Relaxed crystal structures

SrIr4Sn6 (I-42m), relaxed in r2SCAN:
{"group": "I-42m", "cell": {"a": 7.044, "c": 9.684}, "sites": [["Sr", "2a", 0, 0, 0], ["Ir", "8i", 0.1793, 0.1793, 0.419], ["Sn", "4c", 0, 0.5, 0], ["Sn", "8i", 0.1694, 0.1694, 0.7002]]}

SrIr3Te6 (P-31m), relaxed in r2SCAN:
{"group": "P-31m", "cell": {"a": 6.993, "c": 7.17}, "sites": [["Sr", "1a", 0, 0, 0], ["Ir", "1b", 0, 0, 0.5], ["Ir", "2d", "1/3", "2/3", 0.5], ["Te", "6k", 0.3382, 0, 0.3158]]}

Sr3Ir5Te13 (C2/m), relaxed in r2SCAN:
{"group": "C2/m", "cell": {"a": 6.775, "b": 19.96, "c": 18.265, "beta": 95.97}, "sites": [["Sr", "4i", 0.276, 0, 0.0933], ["Sr", "8j", 0.2781, 0.3335, 0.0948], ["Te", "4i", 0.7733, 0, 0.0906], ["Te", "8j", 0.7767, 0.3336, 0.088], ["Te", "4i", 0.0977, 0, 0.2733], ["Te", "8j", 0.0908, 0.2004, 0.2739], ["Te", "8j", 0.0968, 0.3986, 0.2727], ["Ir", "4i", 0.4588, 0, 0.3475], ["Ir", "8j", 0.448, 0.1993, 0.348], ["Ir", "8j", 0.4535, 0.4011, 0.3484], ["Te", "4i", 0.8125, 0, 0.4253], ["Te", "8j", 0.8075, 0.1994, 0.4232], ["Te", "8j", 0.8118, 0.4014, 0.424]]}

Sr3Ir5Te13 (C2/m), relaxed in PBEsol:
{"group": "C2/m", "cell": {"a": 6.758, "b": 19.836, "c": 17.559, "beta": 97.58}, "sites": [["Sr", "4i", 0.2864, 0, 0.0985], ["Sr", "8j", 0.2819, 0.3333, 0.0971], ["Te", "4i", 0.7775, 0, 0.0924], ["Te", "8j", 0.7794, 0.3338, 0.0896], ["Te", "4i", 0.079, 0, 0.271], ["Te", "8j", 0.0824, 0.201, 0.2722], ["Te", "8j", 0.0837, 0.3979, 0.2695], ["Ir", "4i", 0.4472, 0, 0.3439], ["Ir", "8j", 0.444, 0.1993, 0.3491], ["Ir", "8j", 0.4446, 0.4004, 0.3474], ["Te", "4i", 0.8069, 0, 0.4264], ["Te", "8j", 0.8075, 0.1995, 0.4268], ["Te", "8j", 0.8091, 0.4018, 0.4259]]}

SrIr4In2Ge4 (I-42m), relaxed in r2SCAN:
{"group": "I-42m", "cell": {"a": 6.957, "c": 8.74}, "sites": [["Sr", "2a", 0, 0, 0], ["Ir", "8i", 0.1572, 0.1572, 0.3969], ["In", "4c", 0, 0.5, 0], ["Ge", "8i", 0.1832, 0.1832, 0.6931]]}

SrFeIr3In2Ge4 (Cm), relaxed in r2SCAN:
{"group": "Cm", "cell": {"a": 8.649, "b": 9.765, "c": 6.475, "beta": 130.37}, "sites": [["Sr", "2a", 0, 0, 0], ["Fe", "2a", 0.5494, 0, 0.2876], ["Ir", "2a", 0.2431, 0, 0.6746], ["Ir", "4b", 0.6073, 0.1544, 0.0002], ["In", "4b", 0.2569, 0.252, 0.5], ["Ge", "2a", 0.884, 0, 0.3728], ["Ge", "2a", 0.5127, 0, 0.6189], ["Ge", "4b", 0.3105, 0.1802, 0.0014]]}

KSr2Ir6Si6 (Fmmm), relaxed in r2SCAN:
{"group": "Fmmm", "cell": {"a": 5.83, "b": 17.49, "c": 10.614}, "sites": [["K", "4a", 0, 0, 0], ["Sr", "8h", 0, 0.3339, 0], ["Ir", "8f", 0.25, 0.25, 0.25], ["Ir", "16k", 0.25, 0.0837, 0.25], ["Si", "8i", 0, 0, 0.362], ["Si", "16m", 0, 0.3333, 0.3641]]}

NaSr2Ir6B6 (Fddd), relaxed in r2SCAN:
{"group": "Fddd", "origin": 2, "cell": {"a": 18.213, "b": 9.297, "c": 10.601}, "sites": [["Na", "8a", 0.125, 0.125, 0.125], ["Sr", "16e", 0.4565, 0.125, 0.125], ["Ir", "16g", 0.125, 0.125, 0.495], ["Ir", "32h", 0.4584, 0.1242, 0.4928], ["B", "16f", 0.125, 0.4449, 0.125], ["B", "32h", 0.4581, 0.4509, 0.1256]]}

NaSr4Ir12B12 (F222), relaxed in r2SCAN:
{"group": "F222", "cell": {"a": 18.31, "b": 9.251, "c": 10.54}, "sites": [["Na", "4a", 0, 0, 0], ["Sr", "8e", 0.3304, 0, 0], ["Sr", "8j", 0.9187, 0.25, 0.25], ["Ir", "8g", 0, 0, 0.3696], ["Ir", "8h", 0.25, 0.25, 0.8799], ["Ir", "16k", 0.3327, 1.0019, 0.3667], ["Ir", "16k", 0.9165, 0.2494, 0.8828], ["B", "8f", 0, 0.3182, 0], ["B", "8i", 0.25, 0.9311, 0.25], ["B", "16k", 0.3342, 0.3265, -0.0029], ["B", "16k", 0.9168, 0.9244, 0.2508]]}

NaSr2Ir6Be2B4 (Fddd), relaxed in r2SCAN:
{"group": "Fddd", "origin": 2, "cell": {"a": 18.291, "b": 9.415, "c": 10.831}, "sites": [["Na", "8a", 0.125, 0.125, 0.125], ["Sr", "16e", 0.4567, 0.125, 0.125], ["Ir", "16g", 0.125, 0.125, 0.4878], ["Ir", "32h", 0.4629, 0.1254, 0.4987], ["Be", "16f", 0.125, 0.4411, 0.125], ["B", "32h", 0.459, 0.4508, 0.1248]]}

SrIr2BeB (Fdd2), relaxed in PBEsol:
{"group": "Fdd2", "cell": {"a": 10.907, "b": 6.102, "c": 9.535}, "sites": [["Sr", "8a", 0, 0, 0], ["Ir", "16b", 0.3716, 0.019, 0.0005], ["Be", "8a", 0, 0, 0.3191], ["B", "8a", 0, 0, 0.672]]}

SrIr2BeB (Fdd2), relaxed in r2SCAN:
{"group": "Fdd2", "cell": {"a": 10.923, "b": 6.145, "c": 9.611}, "sites": [["Sr", "8a", 0, 0, 0], ["Ir", "16b", 0.3707, 0.0189, 0.0001], ["Be", "8a", 0, 0, 0.3208], ["B", "8a", 0, 0, 0.6709]]}

SrIr2BeB (C2/c), relaxed in r2SCAN:
{"group": "C2/c", "cell": {"a": 6.125, "b": 9.632, "c": 6.144, "beta": 116.57}, "sites": [["Sr", "4e", 0, 0.8742, 0.25], ["Ir", "8f", 0.3749, 0.8795, 0.9915], ["Be", "4e", 0, 0.1979, 0.25], ["B", "4e", 0, 0.5461, 0.25]]}

SrIr2BeB (I4mm), relaxed in r2SCAN:
{"group": "I4mm", "cell": {"a": 4.074, "c": 10.364}, "sites": [["Sr", "2a", 0, 0, 0], ["Ir", "4b", 0, 0.5, 0.2456], ["Be", "2a", 0, 0, 0.3261], ["B", "2a", 0, 0, 0.697]]}

SrIr2BeB (P4/mmm), relaxed in r2SCAN:
{"group": "P4/mmm", "cell": {"a": 4.071, "c": 10.362}, "sites": [["Sr", "1a", 0, 0, 0], ["Sr", "1d", 0.5, 0.5, 0.5], ["Ir", "4i", 0, 0.5, 0.2453], ["Be", "2g", 0, 0, 0.3299], ["B", "2h", 0.5, 0.5, 0.1988]]}

SrIr2BeB (P4/mmm), relaxed in PBEsol:
{"group": "P4/mmm", "cell": {"a": 4.04, "c": 10.229}, "sites": [["Sr", "1a", 0, 0, 0], ["Sr", "1d", 0.5, 0.5, 0.5], ["Ir", "4i", 0, 0.5, 0.2455], ["Be", "2g", 0, 0, 0.3373], ["B", "2h", 0.5, 0.5, 0.1961]]}
